Relaxed structures from a DFT study of atomic O adsorbed on bare β-Ga2O3(010)

They can include metastable forms and reference structures, such as a clean host or a free molecule. Learned potentials proposed many of the starting structures, and made any amorphous part.

A slab (Ga48O73), relaxed in r2SCAN+rVV10 with the first 40 atoms held:
121
Lattice="11.595 0 0 -2.9132 11.8541 0 0 0 25" pbc="T T F"
O 1.456 0.069 5.014
O 7.253 0.069 5.014
O 1.499 3.641 5.036
O 7.296 3.641 5.036
O 4.134 3.983 5
O 9.931 3.983 5
O -1.263 7.878 5.001
O 4.535 7.878 5.001
O 1.372 8.219 5.035
O 7.17 8.219 5.035
O 1.415 11.791 5.014
O 7.213 11.791 5.014
Ga 1.415 1.8 5.404
Ga 7.213 1.8 5.404
Ga -0.049 4.481 5.366
Ga 5.748 4.481 5.366
Ga 2.92 7.38 5.366
Ga 8.718 7.38 5.366
Ga 1.456 10.06 5.404
Ga 7.253 10.06 5.404
Ga 4.34 0.983 6.488
Ga 10.137 0.983 6.488
Ga 3.006 4.064 6.47
Ga 8.803 4.064 6.47
Ga -0.135 7.796 6.471
Ga 5.663 7.796 6.471
Ga -1.469 10.877 6.488
Ga 4.329 10.877 6.488
O 0.099 5.854 6.574
O 5.896 5.854 6.574
O 2.772 6.006 6.574
O 8.57 6.006 6.574
O 0.068 2.008 6.723
O 5.866 2.008 6.723
O 2.818 2.07 6.684
O 8.616 2.07 6.684
O 0.053 9.79 6.684
O 5.85 9.79 6.684
O 2.803 9.852 6.723
O 8.6 9.852 6.723
O 4.185 4.076 8.047
O 4.298 0.007 8.099
O 10.083 0.01 8.092
O 1.56 3.87 8.13
O 7.37 3.892 8.115
O 9.987 4.079 8.063
O -1.327 7.785 8.052
O 4.475 7.799 8.058
O 1.295 7.974 8.127
O 7.096 7.994 8.131
O -1.413 11.843 8.089
O 4.374 11.846 8.1
Ga 7.14 1.91 8.23
Ga 0.015 4.917 8.197
Ga 5.806 4.919 8.197
Ga 2.859 6.944 8.195
Ga 8.641 6.943 8.191
Ga 1.545 9.953 8.218
Ga 7.328 9.958 8.24
Ga 1.33 1.901 8.252
Ga 3.013 4.02 9.549
Ga -0.16 7.794 9.538
Ga 4.341 1.039 9.614
Ga 10.126 1.027 9.603
Ga 8.811 4.05 9.559
Ga 5.639 7.842 9.562
Ga -1.465 10.835 9.596
Ga 4.325 10.844 9.624
O 5.947 1.905 9.699
O 2.777 2.041 9.658
O 8.573 2.076 9.664
O 0.053 5.908 9.727
O 2.808 5.923 9.692
O 5.86 5.951 9.694
O 8.649 5.96 9.717
O 0.093 9.768 9.662
O 5.886 9.817 9.692
O 2.73 9.946 9.715
O 8.508 10 9.735
O 0.17 1.829 9.756
O 4.307 3.975 10.995
O 1.575 3.807 11.144
O 7.36 3.929 11.088
O 10.101 3.913 11.084
O -1.392 7.938 11.073
O 4.366 7.901 11.077
O 7.125 8.04 11.146
O 4.258 0.002 11.159
O 9.993 0.11 11.233
O 1.407 7.984 11.185
Ga 1.448 9.954 11.187
O -1.339 11.724 11.223
O 4.379 11.851 11.201
Ga 1.426 1.811 11.346
Ga 7.106 1.963 11.28
Ga 0.06 4.901 11.331
Ga 5.81 4.989 11.313
Ga 2.89 6.804 11.335
Ga 8.649 6.941 11.319
Ga 7.31 10.028 11.31
Ga 10.223 1.524 12.402
Ga 3.057 3.977 12.392
Ga 8.751 4.164 12.4
Ga -0.052 7.7 12.396
Ga 5.692 7.787 12.403
Ga -1.548 10.368 12.439
Ga 4.559 1.094 12.614
Ga 4.306 10.714 12.605
O 2.998 2.123 12.694
O 5.954 2.157 12.689
O 0.268 1.903 12.798
O 8.665 2.331 12.776
O 2.914 5.724 12.784
O 8.701 5.894 12.788
O 0.03 5.975 12.785
O 5.825 6.051 12.779
O 0.013 9.547 12.76
O 5.721 9.633 12.795
O 8.416 9.918 12.796
O 2.601 9.966 12.788
O 2.688 11.325 13.515
